Relaxed structures: R-3m TlSbTe2(10-14) on Pm-3m BaZrO3(110)

3 cells of TlSbTe2(10-14) on 5 of BaZrO3(110), with [3-2-1-1] along [1-1-2]; the film is strained by +4.9% and −4.4% in the plane and +0.2% along its normal. The learned potential PET-MAD placed the film on the substrate, for up to three pairs of terminations. DFT then relaxed up to 6 Å on each side of the interface, with the rest of the substrate held and the rest of the film rigid, and the same atoms of each slab alone.

The interface (35 Ba, 105 O, 21 Sb, 42 Te, 21 Tl and 35 Zr atoms), relaxed in r2SCAN+rVV10:
259
Lattice="-8.3894 5.9322 0 -4.1947 -11.8644 0 0 0 56" pbc="T T F"
O -10.484 -7.077 7.205
O -6.289 -7.077 7.205
O -10.484 -1.145 7.205
O -6.289 -1.145 7.205
O -2.095 -1.145 7.205
O -4.192 -9.067 8.147
O -8.386 -3.135 8.147
O -4.192 -3.135 8.147
O -8.386 2.798 8.147
O -4.192 2.798 8.147
Ba -4.193 -11.811 8.199
Ba -8.388 -5.879 8.199
Ba -4.193 -5.879 8.199
Ba -8.388 0.053 8.199
Ba -4.193 0.053 8.199
Zr -6.291 -8.673 8.271
Zr -10.486 -2.741 8.271
Zr -6.291 -2.741 8.271
Zr -2.096 -2.741 8.271
Zr -6.291 3.191 8.271
O -10.486 -4.599 9.593
O -6.291 -4.598 9.593
O -2.096 -4.598 9.593
O -6.291 1.334 9.593
O -2.097 1.334 9.593
O -6.294 -7.605 9.919
O -10.488 -1.673 9.919
O -6.294 -1.673 9.919
O -2.099 -1.673 9.919
O -6.294 4.259 9.919
Ba -8.389 -8.891 11.249
Ba -4.194 -8.891 11.249
O -8.389 -5.95 11.201
O -4.194 -5.95 11.201
Zr -10.487 -5.896 11.203
Zr -6.292 -5.896 11.203
Zr -2.097 -5.896 11.203
Ba -8.389 -2.959 11.249
Ba -4.194 -2.959 11.249
O -8.389 -0.018 11.201
Zr -6.292 0.036 11.203
O -4.194 -0.018 11.201
Zr -2.097 0.036 11.203
Ba -8.389 2.973 11.249
O -8.389 5.914 11.201
O -6.292 -7.415 12.701
O -10.487 -4.449 12.701
O -6.292 -4.449 12.701
O -2.097 -4.449 12.701
O -10.487 -1.483 12.701
O -6.292 -1.483 12.701
O -2.097 -1.483 12.701
O -6.292 1.483 12.701
O -2.097 1.483 12.701
O -6.292 4.449 12.701
Zr -6.292 -8.898 14.184
O -4.195 -8.898 14.184
Ba -8.389 -5.932 14.184
Ba -4.195 -5.932 14.184
Zr -10.487 -2.966 14.184
O -8.389 -2.966 14.184
Zr -6.292 -2.966 14.184
O -4.195 -2.966 14.184
Zr -2.097 -2.966 14.184
Ba -8.389 0 14.184
Ba -4.195 0 14.184
Ba 0 0 14.184
O -8.389 2.966 14.184
Zr -6.292 2.966 14.184
O -4.195 2.966 14.184
O -6.292 -7.415 15.667
O -10.487 -4.449 15.667
O -6.292 -4.449 15.667
O -2.097 -4.449 15.667
O -10.487 -1.483 15.667
O -6.292 -1.483 15.667
O -2.097 -1.483 15.667
O -6.292 1.483 15.667
O -2.097 1.483 15.667
O -6.292 4.449 15.667
Ba -4.195 -8.898 17.15
Zr -10.487 -5.932 17.15
O -8.389 -5.932 17.15
Zr -6.292 -5.932 17.15
O -4.195 -5.932 17.15
Zr -2.097 -5.932 17.15
Ba -8.389 -2.966 17.15
Ba -4.195 -2.966 17.15
O -8.389 0 17.15
Zr -6.292 0 17.15
O -4.195 0 17.15
Zr -2.097 0 17.15
O 0 0 17.15
Ba -8.389 2.966 17.15
Ba -4.195 2.966 17.15
O -6.292 -7.415 18.633
O -10.487 -4.449 18.633
O -6.292 -4.449 18.633
O -2.097 -4.449 18.633
O -10.487 -1.483 18.633
O -6.292 -1.483 18.633
O -2.097 -1.483 18.633
O -6.292 1.483 18.633
O -2.097 1.483 18.633
O -6.292 4.449 18.633
Zr -6.292 -8.898 20.116
O -4.195 -8.898 20.116
Ba -8.389 -5.932 20.116
Ba -4.195 -5.932 20.116
Zr -10.487 -2.966 20.116
O -8.389 -2.966 20.116
Zr -6.292 -2.966 20.116
O -4.195 -2.966 20.116
Zr -2.097 -2.966 20.116
Ba -8.389 0 20.116
Ba -4.195 0 20.116
Ba 0 0 20.116
O -8.389 2.966 20.116
Zr -6.292 2.966 20.116
O -4.195 2.966 20.116
O -6.292 -7.415 21.599
O -10.487 -4.449 21.599
O -6.292 -4.449 21.599
O -2.097 -4.449 21.599
O -10.487 -1.483 21.599
O -6.292 -1.483 21.599
O -2.097 -1.483 21.599
O -6.292 1.483 21.599
O -2.097 1.483 21.599
O -6.292 4.449 21.599
Ba -8.387 -8.869 23.027
O -0.006 0.005 23.021
Ba -8.403 2.962 23.019
Ba -4.176 -8.897 23.086
O -8.398 -5.973 23.112
Zr -10.51 -5.891 23.093
Zr -6.279 -5.904 23.09
O -4.196 -5.914 23.063
Zr -2.101 -5.938 23.105
Ba -4.203 -2.98 23.057
Ba -8.398 -2.949 23.094
O -8.387 -0.021 23.08
Zr -6.29 -0.013 23.068
O -4.179 0.045 23.097
Zr -2.082 0.026 23.082
O -10.575 -1.681 24.39
O -6.251 -1.647 24.358
O -2.054 -1.647 24.364
O -6.221 -7.553 24.491
O -6.374 4.335 24.471
O -10.538 -4.604 24.706
O -6.305 -4.619 24.686
O -2.07 -4.627 24.717
O -6.324 1.346 24.679
O -2.013 1.336 24.764
O -4.194 2.883 25.801
O -4.169 -3.102 25.88
O -8.382 -3.013 25.892
Zr -6.301 3.016 25.923
Zr -6.306 -8.807 26.021
Ba -8.388 -5.851 25.97
Zr -6.28 -2.808 26.031
Zr -2.113 -2.802 25.952
Ba -4.225 0.035 26.024
Ba -4.166 -5.877 26.103
Zr -10.475 -2.803 26.096
Ba -8.357 0.025 26.068
O -8.392 2.884 26.057
O -4.227 -9.026 26.193
Ba -12.571 -5.915 26.252
O -2.26 -1.268 27.141
O -10.381 -1.151 27.078
O -6.257 -1.205 27.088
O -10.277 -7.369 27.314
O -6.334 -7.087 27.269
Te -9.916 -4.477 28.813
Te -5.979 -3.918 28.878
Te -6.416 1.411 28.987
Te -3.182 1.926 28.974
Sb -9.922 -7.646 29.271
Sb -6.426 -6.688 29.252
Tl -3.571 -1.341 29.334
Tl -8.451 -1.758 29.357
Sb -9.325 2.06 29.415
Tl -4.37 -9.798 29.682
Te -3.585 -6.825 29.714
Te -8.599 4.715 29.683
Tl -5.151 -3.286 32.158
Te -9.936 1.536 32.153
Tl -9.404 -5.027 32.253
Sb -3.5 -7.135 32.614
Te -6.24 -6.249 32.729
Te -5.925 3.634 32.689
Te -4.144 -9.976 32.855
Sb -7.404 -9.187 32.867
Te -8.172 -2.088 32.854
Tl -0.848 -1.286 32.852
Te -4.041 -0.178 32.885
Sb -7.065 0.668 32.866
Te -7.16 -9.09 35.793
Te -2.966 -7.112 35.793
Te -7.16 0.797 35.793
Sb -4.127 -9.94 35.919
Tl -6.226 -5.988 35.919
Tl -2.032 -4.01 35.919
Sb -8.322 -2.031 35.919
Sb -4.127 -0.053 35.919
Tl -6.226 3.899 35.919
Te -9.49 -4.863 36.047
Te -5.295 -2.885 36.047
Te -1.1 -0.908 36.047
Te -4.104 -9.91 39.012
Te -8.298 -2 39.012
Te -4.104 -0.023 39.012
Tl -7.364 -8.785 39.139
Tl -3.17 -6.808 39.139
Sb -9.46 -4.828 39.138
Sb -5.265 -2.851 39.138
Sb -1.07 -0.874 39.138
Tl -7.364 1.102 39.139
Te -6.433 -5.683 39.267
Te -2.238 -3.706 39.267
Te -6.433 4.204 39.267
Te -9.436 -4.798 42.232
Te -5.242 -2.821 42.232
Te -1.047 -0.843 42.232
Tl -4.307 -9.606 42.358
Sb -6.403 -5.649 42.358
Sb -2.208 -3.671 42.358
Tl -8.502 -1.696 42.358
Tl -4.307 0.281 42.358
Sb -6.403 4.238 42.358
Te -7.571 -8.481 42.486
Te -3.376 -6.503 42.486
Te -7.571 1.406 42.486
Te -6.55 -5.481 45.5
Te -2.355 -3.503 45.5
Te -6.55 4.406 45.5
Tl -9.798 -4.369 45.571
Tl -5.603 -2.392 45.571
Tl -1.409 -0.414 45.571
Te -4.683 -9.171 45.732
Sb -7.744 -8.247 45.679
Sb -3.549 -6.27 45.679
Te -8.878 -1.261 45.732
Te -4.683 0.716 45.732
Sb -7.744 1.64 45.679
Sb -4.406 -9.162 48.577
Te -7.776 -8.26 48.629
Te -3.581 -6.283 48.629
Sb -8.601 -1.252 48.577
Sb -4.406 0.725 48.577
Te -7.776 1.627 48.629
Tl -6.685 -5.195 48.826
Tl -2.49 -3.217 48.826
Tl -6.685 4.692 48.826
Te -10.057 -4.084 48.851
Te -5.863 -2.106 48.851
Te -1.668 -0.129 48.851

The strained slab of R-3m TlSbTe2(10-14) alone (21 Sb, 42 Te and 21 Tl atoms), relaxed in r2SCAN+rVV10:
84
Lattice="-8.3894 5.9322 0 -4.1947 -11.8644 0 0 0 33.6" pbc="T T F"
Tl -3.874 -10.414 7.14
Te -8.935 -5.563 7.056
Te -4.739 -3.588 7.055
Tl -8.069 -2.501 7.14
Tl -3.87 -0.527 7.141
Te -8.932 4.321 7.056
Te -7.023 -9.298 7.301
Te -2.829 -7.321 7.301
Sb -6.189 -6.442 7.35
Sb -1.994 -4.467 7.349
Te -7.019 0.59 7.301
Sb -6.185 3.445 7.35
Te -5.917 -6.442 10.216
Te -1.722 -4.466 10.215
Te -5.915 3.445 10.216
Sb -7.046 -9.332 10.257
Sb -2.853 -7.355 10.256
Tl -9.183 -5.312 10.307
Tl -4.989 -3.336 10.306
Tl -0.791 -1.36 10.306
Sb -7.046 0.555 10.256
Te -4.055 -10.134 10.477
Te -8.251 -2.222 10.477
Te -4.055 -0.246 10.478
Te -7.202 -9.107 13.458
Te -3.007 -7.129 13.458
Te -7.202 0.78 13.458
Sb -4.169 -9.957 13.584
Tl -6.268 -6.005 13.585
Tl -2.073 -4.027 13.585
Sb -8.363 -2.048 13.584
Sb -4.169 -0.07 13.584
Tl -6.268 3.882 13.585
Te -9.531 -4.88 13.713
Te -5.336 -2.902 13.713
Te -1.142 -0.925 13.713
Te -4.145 -9.927 16.677
Te -8.34 -2.017 16.677
Te -4.145 -0.04 16.677
Tl -7.406 -8.802 16.804
Tl -3.211 -6.825 16.804
Sb -9.501 -4.845 16.804
Sb -5.307 -2.868 16.804
Sb -1.112 -0.89 16.804
Tl -7.406 1.085 16.804
Te -6.474 -5.7 16.932
Te -2.28 -3.723 16.932
Te -6.474 4.187 16.932
Te -9.478 -4.815 19.897
Te -5.283 -2.838 19.897
Te -1.089 -0.86 19.897
Tl -4.349 -9.623 20.023
Sb -6.445 -5.666 20.023
Sb -2.25 -3.688 20.023
Tl -8.544 -1.713 20.023
Tl -4.349 0.264 20.023
Sb -6.445 4.221 20.023
Te -7.612 -8.498 20.151
Te -3.418 -6.52 20.151
Te -7.612 1.389 20.151
Te -6.592 -5.498 23.165
Tl -9.84 -4.386 23.236
Te -2.397 -3.52 23.165
Tl -5.645 -2.409 23.236
Tl -1.45 -0.431 23.236
Te -6.592 4.389 23.165
Sb -7.786 -8.264 23.345
Sb -3.591 -6.287 23.345
Sb -7.786 1.623 23.345
Te -4.725 -9.188 23.397
Te -8.919 -1.278 23.397
Te -4.725 0.699 23.397
Sb -4.448 -9.179 26.243
Sb -8.642 -1.269 26.243
Sb -4.448 0.708 26.243
Te -7.818 -8.277 26.294
Te -3.623 -6.3 26.294
Te -7.818 1.61 26.294
Tl -6.726 -5.212 26.491
Te -10.099 -4.101 26.516
Tl -2.532 -3.234 26.491
Te -5.904 -2.123 26.516
Te -1.71 -0.146 26.516
Tl -6.726 4.675 26.491
